Relaxed structures: β-Al1.5In0.5O3/β-In0.25Ga1.75O3 on β-Ga2O3(010)

Each layer is strained to the substrate's lattice, and an alloy is one ordered cell. In a superlattice, the layers' middles were held while the interfaces relaxed.

A superlattice of the two layers (Al21Ga25In10O84), relaxed in r2SCAN:
140
Lattice="5.809 0 0 -2.9251 11.8998 0 0 0 21.5829" pbc="T T T"
Al 4.325 0.995 0.028
O 2.841 6.169 0.018
O 0.144 9.888 0.045
O 2.69 10.025 0.05
Ga -1.471 10.828 0.027
O 0.12 1.768 0.059
O 2.745 1.875 0.054
O 0.093 5.905 0.074
O -1.353 7.936 1.372
O 4.305 0.062 1.533
O 1.418 3.741 1.511
O 4.345 3.993 1.527
Al 0.03 4.856 1.522
Al 2.9 7.151 1.483
O 1.421 8.148 1.454
Al 1.312 1.762 1.55
Al 1.532 10.107 1.551
O -1.437 11.821 1.577
Al 4.334 1.007 3.047
O 2.733 1.877 3.047
In 2.927 4.063 3.039
O 2.843 6.246 3.026
In -0.052 7.854 3.008
O 0.147 10.023 3.048
O 0.147 1.756 3.06
O 0.11 5.712 3.077
O 2.728 10.111 3.052
Al -1.465 10.875 3.066
O 4.317 0.108 4.579
Al 1.305 1.728 4.579
O 1.409 3.698 4.579
O 4.307 3.95 4.579
Al 0.005 4.781 4.579
Al 2.879 7.119 4.579
O -1.423 7.95 4.579
O 1.475 8.202 4.579
Al 1.579 10.171 4.579
O -1.433 11.792 4.579
Al 4.338 1.009 6.105
O 0.153 1.749 6.105
O 2.728 1.858 6.105
In 2.916 4.031 6.105
O 0.086 5.696 6.105
O 2.798 6.204 6.105
In -0.032 7.869 6.105
O 0.156 10.042 6.105
O 2.731 10.15 6.105
Al -1.454 10.89 6.105
O 4.311 0.082 7.621
Al 1.319 1.736 7.619
O 1.42 3.707 7.635
O 4.306 3.959 7.631
Al 0.01 4.776 7.612
Al 2.879 7.134 7.639
O -1.426 7.981 7.643
O 1.458 8.196 7.642
Al 1.573 10.143 7.617
O -1.441 11.785 7.634
Al 4.32 0.997 9.134
O 0.114 1.773 9.095
O 2.74 1.879 9.105
O 0.102 5.756 9.077
Al -1.473 10.853 9.138
In 2.936 4.072 9.167
O 2.852 6.258 9.195
In -0.066 7.871 9.214
O 0.144 10.018 9.167
O 2.724 10.085 9.156
O 4.307 0.043 10.637
O -1.444 11.771 10.646
Ga 1.278 1.766 10.663
O 1.477 3.78 10.707
O 4.321 3.913 10.702
Ga 0.011 4.898 10.709
Al 2.894 7.159 10.742
Al 1.534 10.095 10.661
O 1.413 8.148 10.772
O -1.356 7.938 10.86
Ga 4.31 0.982 12.221
O 0.125 1.83 12.235
O 0.081 5.958 12.227
O 2.843 6.178 12.209
O 0.143 9.891 12.19
O 2.677 10.025 12.183
Ga -1.479 10.812 12.217
O 2.696 1.897 12.254
In 2.967 4.051 12.26
Ga -0.068 7.922 12.289
O 4.29 0.021 13.798
Ga 1.286 1.785 13.793
O 1.483 3.827 13.806
O 4.351 3.97 13.798
Ga 0.036 4.972 13.795
Ga 2.918 7.147 13.784
O -1.263 7.968 13.816
O 1.305 8.072 13.791
Ga 1.538 10.038 13.778
O -1.467 11.77 13.794
Ga 4.311 0.997 15.355
O 0.124 1.846 15.355
O 2.7 1.914 15.355
In 2.986 4.071 15.355
O 0.081 5.961 15.355
O 2.885 6.185 15.355
Ga -0.082 7.893 15.355
O 0.124 9.86 15.355
O 2.716 9.916 15.355
Ga -1.484 10.798 15.355
O 4.298 0.012 16.912
Ga 1.287 1.8 16.912
O 1.492 3.829 16.912
O 4.354 3.953 16.912
Ga 0.034 4.967 16.912
Ga 2.918 7.17 16.912
O -1.256 7.969 16.912
O 1.295 8.059 16.912
Ga 1.52 10.017 16.912
O -1.466 11.781 16.912
Ga 4.306 0.988 18.486
O 0.123 1.833 18.478
O 2.697 1.91 18.469
In 2.983 4.056 18.468
O 0.089 5.959 18.48
O 2.879 6.177 18.468
Ga -0.076 7.899 18.461
O 0.126 9.867 18.485
O 2.706 9.941 18.489
Ga -1.484 10.807 18.473
O 1.478 3.804 20.031
O 4.353 3.963 20.025
Ga 0.036 4.975 20.048
Ga 2.918 7.146 20.033
O -1.251 7.943 20.009
O 1.308 8.073 20.036
O -1.45 11.781 20.032
O 4.298 0.071 20.092
Ga 1.261 1.784 20.057
Ga 1.528 10.062 20.06
Ga -0.056 7.897 21.533
In 2.97 4.038 21.568
